Relaxed structures: Pnma PbCl2(100) on Fd-3m Si(110)

3 cells of PbCl2(100) on 6 of Si(110), with [001] along [1-1-1]; the film is strained by +3.9% and −2.0% in the plane and −0.2% along its normal. The learned potential PET-MAD placed the film on the substrate, for up to three pairs of terminations. DFT then relaxed up to 6 Å on each side of the interface, with the rest of the substrate held and the rest of the film rigid, and the same atoms of each slab alone.

The interface (60 Cl, 12 H, 30 Pb and 144 Si atoms), relaxed in r2SCAN+rVV10:
246
Lattice="7.6806 5.431 0 -7.6806 10.862 0 0 0 56" pbc="T T F"
H 0.008 2.223 6.567
H -1.909 4.58 6.566
H 1.932 4.58 6.566
H 5.772 4.58 6.566
H -3.832 7.654 6.567
H 0.008 7.654 6.567
H 3.848 7.654 6.567
H -5.749 10.012 6.566
H -1.909 10.011 6.566
H 1.932 10.011 6.566
H -3.832 13.085 6.567
H 0.008 13.085 6.567
Si 0.008 1.355 7.783
Si -1.913 5.451 7.782
Si 1.927 5.451 7.782
Si 5.768 5.451 7.782
Si -3.832 6.786 7.783
Si 0.008 6.786 7.783
Si 3.849 6.786 7.783
Si -5.753 10.882 7.782
Si -1.913 10.882 7.782
Si 1.928 10.882 7.782
Si -3.832 12.217 7.783
Si 0.008 12.217 7.783
Si 0.006 2.723 9.683
Si 3.846 2.723 9.683
Si -1.913 4.077 9.681
Si 1.927 4.077 9.681
Si 5.767 4.077 9.681
Si -3.834 8.154 9.683
Si 0.006 8.154 9.683
Si 3.846 8.154 9.683
Si -5.754 9.508 9.681
Si -1.914 9.508 9.681
Si 1.927 9.508 9.681
Si 0.006 13.585 9.683
Si 0.004 1.359 11.595
Si -1.918 5.435 11.596
Si 1.922 5.435 11.596
Si 5.763 5.435 11.596
Si -3.836 6.79 11.595
Si 0.004 6.79 11.595
Si 3.844 6.79 11.595
Si -5.758 10.866 11.596
Si -1.918 10.866 11.596
Si 1.922 10.866 11.596
Si -3.836 12.221 11.595
Si 0.004 12.221 11.595
Si 0 2.716 13.51
Si 3.84 2.716 13.51
Si -1.92 4.073 13.51
Si 1.92 4.073 13.51
Si 5.76 4.073 13.51
Si -3.84 8.147 13.51
Si 0 8.146 13.51
Si 3.84 8.146 13.51
Si -5.76 9.504 13.51
Si -1.92 9.504 13.51
Si 1.92 9.504 13.51
Si 0 13.578 13.51
Si 0 1.358 15.43
Si -1.92 5.431 15.43
Si 1.92 5.431 15.43
Si 5.76 5.431 15.43
Si -3.84 6.789 15.43
Si 0 6.789 15.43
Si 3.84 6.789 15.43
Si -5.76 10.862 15.43
Si -1.92 10.862 15.43
Si 1.92 10.862 15.43
Si -3.84 12.22 15.43
Si 0 12.22 15.43
Si 0 2.716 17.35
Si 3.84 2.715 17.35
Si -1.92 4.073 17.35
Si 1.92 4.073 17.35
Si 5.76 4.073 17.35
Si -3.84 8.147 17.35
Si 0 8.146 17.35
Si 3.84 8.146 17.35
Si -5.76 9.504 17.35
Si -1.92 9.504 17.35
Si 1.92 9.504 17.35
Si 0 13.578 17.35
Si 0 1.358 19.27
Si -1.92 5.431 19.27
Si 1.92 5.431 19.27
Si 5.76 5.431 19.27
Si -3.84 6.789 19.27
Si 0 6.789 19.27
Si 3.84 6.789 19.27
Si -5.76 10.862 19.27
Si -1.92 10.862 19.27
Si 1.92 10.862 19.27
Si -3.84 12.22 19.27
Si 0 12.22 19.27
Si 0 2.716 21.19
Si 3.84 2.715 21.19
Si -1.92 4.073 21.19
Si 1.92 4.073 21.19
Si 5.76 4.073 21.19
Si -3.84 8.147 21.19
Si 0 8.146 21.19
Si 3.84 8.146 21.19
Si -5.76 9.504 21.19
Si -1.92 9.504 21.19
Si 1.92 9.504 21.19
Si 0 13.578 21.19
Si 0 1.358 23.11
Si -1.92 5.431 23.11
Si 1.92 5.431 23.11
Si 5.76 5.431 23.11
Si -3.84 6.789 23.11
Si 0 6.789 23.11
Si 3.84 6.789 23.11
Si -5.76 10.862 23.11
Si -1.92 10.862 23.11
Si 1.92 10.862 23.11
Si -3.84 12.22 23.11
Si 0 12.22 23.11
Si -0.011 2.736 25.02
Si 1.929 4.047 24.996
Si 3.845 8.144 25.014
Si -0.037 8.151 25.033
Si 1.921 9.48 25.003
Si 0.01 13.591 24.996
Si -1.911 14.932 25.028
Si -1.942 4.095 25.052
Si -3.84 8.145 25.07
Si -5.744 9.525 25.064
Si -1.947 9.528 25.078
Si -3.822 13.559 25.057
Si -0.014 12.117 26.812
Si 0.023 1.349 26.917
Si 1.901 5.444 26.852
Si 5.778 5.437 26.935
Si 3.85 6.748 26.889
Si 1.95 10.878 26.882
Si -1.967 5.443 27.005
Si -0.021 6.794 26.951
Si -5.742 10.882 27.012
Si -3.82 12.249 27.038
Si -3.859 6.844 27.065
Si -1.927 10.81 27.082
Si 0.011 13.659 28.49
Si 1.927 9.309 28.581
Si 0.043 2.859 28.704
Si 3.845 2.966 28.822
Si -2.037 3.916 28.826
Si 5.86 4.191 28.913
Si 1.896 4.307 28.885
Si 3.737 7.881 28.916
Si 0.002 8.052 28.925
Si -3.862 8.382 28.918
Si -5.881 9.632 29.003
Si -1.845 9.576 29.139
Cl -0.131 12.534 30.339
Cl 2.368 10.391 30.375
Pb 1.641 6.514 30.648
Cl -0.023 1.937 30.68
Cl -1.774 4.921 30.684
Cl -4.005 12.762 30.714
Cl -3.732 7.592 30.958
Pb -0.171 15.435 31.218
Pb -2.79 10.303 31.937
Pb 4.109 8.19 32.663
Pb 1.802 3.718 32.779
Cl 4.155 5.262 32.9
Pb 1.689 11.799 32.932
Cl 1.479 8.899 33.211
Cl -1.098 12.182 33.245
Cl -3.204 5.476 33.92
Cl -0.49 2.144 34.003
Cl -5.521 9.113 33.954
Cl -1.768 9 34.358
Cl -4.508 12.826 34.397
Cl 0.857 5.56 34.576
Cl -1.279 14.971 35.333
Cl 3.917 7.745 35.385
Cl 1.361 11.414 35.588
Pb -3.701 7.835 35.946
Pb -6.48 11.287 35.98
Pb -1.215 4.139 36.075
Pb 3.795 4.98 36.24
Pb 1.235 8.6 36.24
Pb -1.326 12.221 36.24
Cl 1.282 3.197 36.961
Cl -1.279 6.818 36.961
Cl -3.839 10.439 36.961
Cl 5.738 6.341 37.88
Cl 3.178 9.962 37.88
Cl 0.618 13.583 37.88
Cl 2.018 6.441 38.193
Cl -0.543 10.062 38.193
Cl -3.103 13.683 38.193
Cl -1.199 4.148 39.117
Cl -3.76 7.769 39.117
Cl -6.32 11.39 39.117
Pb 3.965 7.806 39.841
Pb 1.405 11.426 39.841
Pb -1.156 15.047 39.841
Pb 1.409 3.273 40.016
Pb -1.152 6.893 40.016
Pb -3.712 10.514 40.016
Cl 3.915 5.055 40.74
Cl 1.355 8.676 40.74
Cl -1.206 12.297 40.74
Cl -0.538 1.917 41.661
Cl -3.098 5.537 41.661
Cl -5.658 9.158 41.661
Cl 0.618 5.44 41.973
Cl -1.943 9.061 41.973
Cl -4.503 12.682 41.973
Cl 3.843 7.724 42.89
Cl 1.283 11.345 42.89
Cl -1.277 14.966 42.89
Pb -1.327 4.076 43.61
Pb -3.887 7.696 43.61
Pb -6.447 11.317 43.61
Pb 3.795 4.98 43.791
Pb 1.235 8.6 43.791
Pb -1.326 12.221 43.791
Cl 1.29 3.207 44.499
Cl -1.27 6.828 44.499
Cl -3.83 10.448 44.499
Cl 5.724 6.34 45.373
Cl 3.164 9.961 45.373
Cl 0.604 13.582 45.373
Cl 2.054 6.461 45.776
Cl -0.507 10.081 45.776
Cl -3.067 13.702 45.776
Cl -1.271 4.111 46.771
Cl -3.832 7.732 46.771
Cl -6.392 11.353 46.771
Pb 4.044 7.864 47.273
Pb 1.484 11.484 47.273
Pb -1.077 15.105 47.273
Pb 1.808 3.562 47.683
Pb -0.752 7.183 47.683
Pb -3.312 10.803 47.683
Cl 4.176 5.244 48.5
Cl 1.615 8.865 48.5
Cl -0.945 12.486 48.5
Cl 0.575 5.412 49.374
Cl -1.986 9.033 49.374
Cl -4.546 12.653 49.374

The strained slab of Pnma PbCl2(100) alone (60 Cl and 30 Pb atoms), relaxed in r2SCAN+rVV10:
90
Lattice="7.6806 5.431 0 -7.6806 10.862 0 0 0 33.6" pbc="T T F"
Cl 2.933 10.091 7.308
Cl 0.65 13.333 7.311
Cl 1.886 6.166 8.087
Cl -3.412 8.045 8.226
Cl -3.387 13.881 8.164
Cl -1.048 4.137 8.271
Cl -6.207 11.539 8.252
Pb 3.538 8.118 9.029
Pb -0.952 14.621 9.068
Pb 2.082 11.925 9.174
Pb 1.456 3.242 9.277
Pb -0.871 6.701 9.335
Pb -3.724 10.711 9.417
Cl 1.224 8.944 10.105
Cl -0.999 12.131 10.098
Cl -5.629 9.226 10.945
Cl -3.014 5.537 10.953
Cl -0.439 1.972 11.09
Cl 0.67 5.473 11.416
Cl -1.975 9.095 11.367
Cl -4.464 12.726 11.425
Cl 3.808 7.61 12.107
Cl -1.406 14.984 12.118
Cl 1.329 11.385 12.404
Pb -1.304 4.055 12.964
Pb -3.804 7.745 12.994
Pb -6.45 11.364 12.991
Pb 3.8 4.99 13.195
Pb 1.24 8.611 13.195
Pb -1.321 12.232 13.195
Cl 1.287 3.208 13.915
Cl -1.274 6.829 13.915
Cl -3.834 10.45 13.915
Cl 5.743 6.352 14.835
Cl 3.183 9.973 14.835
Cl 0.623 13.594 14.835
Cl 2.022 6.452 15.147
Cl -0.538 10.073 15.147
Cl -3.098 13.694 15.147
Cl -1.194 4.159 16.071
Cl -3.755 7.78 16.071
Cl -6.315 11.401 16.071
Pb 3.97 7.817 16.795
Pb 1.41 11.437 16.795
Pb -1.151 15.058 16.795
Pb 1.414 3.284 16.97
Pb -1.147 6.904 16.97
Pb -3.707 10.525 16.97
Cl 3.92 5.066 17.695
Cl 1.36 8.687 17.695
Cl -1.201 12.308 17.695
Cl -0.533 1.927 18.616
Cl -3.093 5.548 18.616
Cl -5.653 9.169 18.616
Cl 0.623 5.451 18.927
Cl -1.938 9.072 18.927
Cl -4.498 12.693 18.927
Cl 3.848 7.735 19.845
Cl 1.288 11.356 19.845
Cl -1.272 14.977 19.845
Pb -1.322 4.087 20.564
Pb -3.882 7.707 20.564
Pb -6.442 11.328 20.564
Pb 3.8 4.99 20.745
Pb 1.24 8.611 20.745
Pb -1.321 12.232 20.745
Cl 1.295 3.218 21.453
Cl -1.265 6.839 21.453
Cl -3.825 10.459 21.453
Cl 5.729 6.351 22.328
Cl 3.169 9.972 22.328
Cl 0.609 13.593 22.328
Cl 2.059 6.471 22.731
Cl -0.502 10.092 22.731
Cl -3.062 13.713 22.731
Cl -1.266 4.122 23.726
Cl -3.827 7.743 23.726
Cl -6.387 11.364 23.726
Pb 4.049 7.875 24.228
Pb 1.489 11.495 24.228
Pb -1.071 15.116 24.228
Pb 1.813 3.573 24.637
Pb -0.747 7.194 24.637
Pb -3.307 10.814 24.637
Cl 4.181 5.255 25.455
Cl 1.62 8.876 25.455
Cl -0.94 12.496 25.455
Cl 0.58 5.423 26.329
Cl -1.981 9.044 26.329
Cl -4.541 12.664 26.329

The interface (60 Cl, 12 H, 30 Pb and 144 Si atoms), relaxed in r2SCAN+rVV10:
246
Lattice="7.6806 5.431 0 -7.6806 10.862 0 0 0 60.48" pbc="T T F"
H 0.008 2.223 7.849
H -1.909 4.58 7.849
H 1.932 4.58 7.849
H 5.772 4.58 7.849
H -3.832 7.654 7.849
H 0.008 7.654 7.849
H 3.848 7.654 7.849
H -5.749 10.012 7.849
H -1.909 10.011 7.849
H 1.932 10.011 7.849
H -3.832 13.085 7.849
H 0.008 13.085 7.849
Si 0.008 1.355 9.066
Si -1.913 5.451 9.065
Si 1.927 5.451 9.065
Si 5.768 5.451 9.065
Si -3.832 6.786 9.066
Si 0.008 6.786 9.066
Si 3.849 6.786 9.066
Si -5.753 10.882 9.065
Si -1.913 10.882 9.065
Si 1.928 10.882 9.065
Si -3.832 12.217 9.066
Si 0.008 12.217 9.066
Si 0.006 2.723 10.965
Si 3.846 2.723 10.965
Si -1.913 4.077 10.964
Si 1.927 4.077 10.964
Si 5.767 4.077 10.964
Si -3.834 8.154 10.965
Si 0.006 8.154 10.965
Si 3.846 8.154 10.965
Si -5.754 9.508 10.964
Si -1.914 9.508 10.964
Si 1.927 9.508 10.964
Si 0.006 13.585 10.965
Si 0.004 1.359 12.878
Si -1.918 5.435 12.879
Si 1.922 5.435 12.879
Si 5.763 5.435 12.879
Si -3.836 6.79 12.878
Si 0.004 6.79 12.878
Si 3.844 6.79 12.878
Si -5.758 10.866 12.879
Si -1.918 10.866 12.879
Si 1.922 10.866 12.879
Si -3.836 12.221 12.878
Si 0.004 12.221 12.878
Si 0 2.716 14.792
Si 3.84 2.716 14.792
Si -1.92 4.073 14.792
Si 1.92 4.073 14.792
Si 5.76 4.073 14.792
Si -3.84 8.147 14.792
Si 0 8.146 14.792
Si 3.84 8.146 14.792
Si -5.76 9.504 14.792
Si -1.92 9.504 14.792
Si 1.92 9.504 14.792
Si 0 13.578 14.792
Si 0 1.358 16.712
Si -1.92 5.431 16.712
Si 1.92 5.431 16.712
Si 5.76 5.431 16.712
Si -3.84 6.789 16.712
Si 0 6.789 16.712
Si 3.84 6.789 16.712
Si -5.76 10.862 16.712
Si -1.92 10.862 16.712
Si 1.92 10.862 16.712
Si -3.84 12.22 16.712
Si 0 12.22 16.712
Si 0 2.716 18.633
Si 3.84 2.715 18.633
Si -1.92 4.073 18.633
Si 1.92 4.073 18.633
Si 5.76 4.073 18.633
Si -3.84 8.147 18.633
Si 0 8.146 18.633
Si 3.84 8.146 18.633
Si -5.76 9.504 18.633
Si -1.92 9.504 18.633
Si 1.92 9.504 18.633
Si 0 13.578 18.633
Si 0 1.358 20.553
Si -1.92 5.431 20.553
Si 1.92 5.431 20.553
Si 5.76 5.431 20.553
Si -3.84 6.789 20.553
Si 0 6.789 20.553
Si 3.84 6.789 20.553
Si -5.76 10.862 20.553
Si -1.92 10.862 20.553
Si 1.92 10.862 20.553
Si -3.84 12.22 20.553
Si 0 12.22 20.553
Si 0 2.716 22.473
Si 3.84 2.715 22.473
Si -1.92 4.073 22.473
Si 1.92 4.073 22.473
Si 5.76 4.073 22.473
Si -3.84 8.147 22.473
Si 0 8.146 22.473
Si 3.84 8.146 22.473
Si -5.76 9.504 22.473
Si -1.92 9.504 22.473
Si 1.92 9.504 22.473
Si 0 13.578 22.473
Si 0 1.358 24.393
Si -1.92 5.431 24.393
Si 1.92 5.431 24.393
Si 5.76 5.431 24.393
Si -3.84 6.789 24.393
Si 0 6.789 24.393
Si 3.84 6.789 24.393
Si -5.76 10.862 24.393
Si -1.92 10.862 24.393
Si 1.92 10.862 24.393
Si -3.84 12.22 24.393
Si 0 12.22 24.393
Si -0.008 2.711 26.323
Si 1.92 4.041 26.28
Si -1.906 4.099 26.34
Si -3.846 8.128 26.334
Si -0.012 8.152 26.293
Si 3.832 8.209 26.267
Si -5.788 9.484 26.34
Si -1.927 9.499 26.32
Si 1.889 9.533 26.334
Si -3.818 13.577 26.303
Si -1.894 14.937 26.318
Si -0.009 13.527 26.368
Si 1.92 5.464 28.116
Si 3.824 6.822 28.134
Si 5.728 5.464 28.224
Si -3.849 6.746 28.244
Si 0.018 6.804 28.206
Si -3.806 12.146 28.165
Si -0.025 1.404 28.323
Si -1.885 5.398 28.312
Si -1.901 10.789 28.298
Si 1.924 10.809 28.323
Si -5.766 10.904 28.271
Si 0.002 12.206 28.348
Si -5.758 9.137 29.775
Si -0.097 3.193 29.894
Si 3.754 2.727 29.958
Si 3.792 8.196 30.016
Si 5.63 4.114 30.127
Si 1.986 4.221 30.095
Si 0.093 8.153 30.132
Si -1.973 9.274 30.127
Si -3.871 7.873 30.311
Si -0.089 13.628 30.28
Si -2.087 4.219 30.429
Si 1.957 9.616 30.382
Pb 3.797 5.829 31.523
Cl 0.067 6.759 31.69
Cl -4.177 12.55 31.748
Cl -1.877 10.229 31.977
Pb 3.649 11.115 32.291
Pb -0.614 12.906 33.11
Cl 2.983 5.086 33.858
Cl -1.122 15.36 34.147
Cl 0.515 8.98 34.176
Cl 1.806 12.596 34.169
Cl 4.214 8.564 34.324
Cl -2.631 11.831 34.708
Cl 1.748 1.441 35.023
Cl -0.562 5.212 35.071
Cl -3.056 8.591 35.13
Pb 2.221 7.376 35.766
Pb -0.499 2.579 36.184
Pb 4.695 3.46 36.175
Pb -0.92 10.1 36.231
Pb -3.028 5.955 36.254
Pb -5.693 9.722 36.29
Cl 4.753 6.177 36.927
Cl -0.458 13.38 36.923
Cl 2.111 9.863 37.019
Cl -1.143 7.469 37.847
Cl 1.422 3.797 37.85
Cl -3.719 11.042 37.884
Cl 0.288 0.326 38.208
Cl -2.272 3.947 38.208
Cl -4.832 7.568 38.208
Cl 4.752 3.464 39.133
Cl 2.192 7.085 39.133
Cl -0.368 10.706 39.133
Pb 2.236 1.691 39.856
Pb -0.325 5.311 39.856
Pb -2.885 8.932 39.856
Pb 4.8 6.209 40.031
Pb 2.24 9.83 40.031
Pb -0.321 13.45 40.031
Cl -0.375 2.561 40.756
Cl -2.935 6.182 40.756
Cl -5.495 9.802 40.756
Cl 2.854 4.853 41.677
Cl 0.293 8.474 41.677
Cl -2.267 12.094 41.677
Cl 6.569 4.756 41.989
Cl 4.009 8.377 41.989
Cl 1.449 11.998 41.989
Cl 2.114 1.609 42.906
Cl -0.446 5.23 42.906
Cl -3.006 8.85 42.906
Pb 4.624 3.392 43.626
Pb 2.064 7.012 43.626
Pb -0.496 10.633 43.626
Pb -0.495 2.485 43.806
Pb -3.055 6.106 43.806
Pb -5.615 9.726 43.806
Cl 4.673 6.134 44.527
Cl 2.112 9.755 44.527
Cl -0.448 13.375 44.527
Cl 1.449 3.847 45.446
Cl -1.112 7.467 45.446
Cl -3.672 11.088 45.446
Cl 0.288 0.326 45.759
Cl -2.272 3.947 45.759
Cl -4.832 7.568 45.759
Cl 4.74 3.456 46.664
Cl 2.179 7.077 46.664
Cl -0.381 10.697 46.664
Pb 2.147 1.63 47.4
Pb -0.414 5.251 47.4
Pb -2.974 8.871 47.4
Pb 4.718 6.152 47.647
Pb 2.158 9.773 47.647
Pb -0.402 13.394 47.647
Cl -0.317 2.61 48.493
Cl -2.877 6.231 48.493
Cl -5.437 9.852 48.493
Cl 2.689 4.73 49.142
Cl 0.129 8.351 49.142
Cl -2.431 11.972 49.142
Cl 6.395 4.632 49.63
Cl 3.835 8.252 49.63
Cl 1.274 11.873 49.63
Pb 4.604 3.361 51.136
Pb 2.044 6.982 51.136
Pb -0.517 10.602 51.136
Cl 4.084 5.713 52.518
Cl 1.524 9.334 52.518
Cl -1.036 12.955 52.518

The strained slab of Pnma PbCl2(100) alone (60 Cl and 30 Pb atoms), relaxed in r2SCAN+rVV10:
90
Lattice="7.6806 5.431 0 -7.6806 10.862 0 0 0 34.56" pbc="T T F"
Cl 5.285 3.829 6.595
Cl 2.725 7.45 6.594
Cl 0.164 11.071 6.594
Pb 4.775 6.193 7.966
Pb 2.214 9.814 7.966
Pb -0.346 13.434 7.966
Cl 2.984 4.928 9.479
Cl 0.424 8.548 9.479
Cl -2.136 12.169 9.479
Cl 6.688 4.82 9.956
Cl 4.128 8.44 9.956
Cl 1.567 12.061 9.956
Cl 2.006 1.528 10.59
Cl -0.554 5.149 10.59
Cl -3.114 8.77 10.59
Pb 4.666 3.398 11.455
Pb 2.105 7.019 11.455
Pb -0.455 10.64 11.455
Pb -0.451 2.514 11.691
Pb -3.012 6.135 11.691
Pb -5.572 9.755 11.691
Cl 4.646 6.099 12.444
Cl 2.086 9.719 12.444
Cl -0.475 13.34 12.444
Cl 1.416 3.817 13.32
Cl -1.145 7.438 13.32
Cl -3.705 11.059 13.32
Cl 0.268 0.3 13.656
Cl -2.292 3.921 13.656
Cl -4.853 7.541 13.656
Cl 4.732 3.438 14.58
Cl 2.172 7.059 14.58
Cl -0.389 10.679 14.58
Pb 2.215 1.664 15.304
Pb -0.345 5.285 15.304
Pb -2.905 8.906 15.304
Pb 4.779 6.183 15.479
Pb 2.219 9.803 15.479
Pb -0.341 13.424 15.479
Cl -0.395 2.534 16.203
Cl -2.955 6.155 16.203
Cl -5.515 9.776 16.203
Cl 2.833 4.827 17.125
Cl 0.273 8.447 17.125
Cl -2.287 12.068 17.125
Cl 6.549 4.73 17.436
Cl 3.988 8.351 17.436
Cl 1.428 11.971 17.436
Cl 2.094 1.583 18.354
Cl -0.467 5.203 18.354
Cl -3.027 8.824 18.354
Pb 4.604 3.365 19.073
Pb 2.044 6.986 19.073
Pb -0.516 10.607 19.073
Pb -0.515 2.459 19.254
Pb -3.075 6.079 19.254
Pb -5.635 9.7 19.254
Cl 4.652 6.107 19.975
Cl 2.092 9.728 19.975
Cl -0.468 13.349 19.975
Cl 1.428 3.82 20.894
Cl -1.132 7.441 20.894
Cl -3.692 11.062 20.894
Cl 0.268 0.3 21.206
Cl -2.292 3.921 21.206
Cl -4.853 7.541 21.206
Cl 4.719 3.43 22.111
Cl 2.159 7.05 22.111
Cl -0.401 10.671 22.111
Pb 2.126 1.603 22.847
Pb -0.434 5.224 22.847
Pb -2.994 8.845 22.847
Pb 4.698 6.126 23.095
Pb 2.138 9.747 23.095
Pb -0.423 13.367 23.095
Cl -0.337 2.584 23.941
Cl -2.897 6.205 23.941
Cl -5.458 9.825 23.941
Cl 2.669 4.704 24.59
Cl 0.109 8.325 24.59
Cl -2.452 11.945 24.59
Cl 6.375 4.605 25.077
Cl 3.814 8.226 25.077
Cl 1.254 11.847 25.077
Pb 4.584 3.335 26.584
Pb 2.023 6.955 26.584
Pb -0.537 10.576 26.584
Cl 4.064 5.687 27.966
Cl 1.504 9.308 27.966
Cl -1.057 12.929 27.966
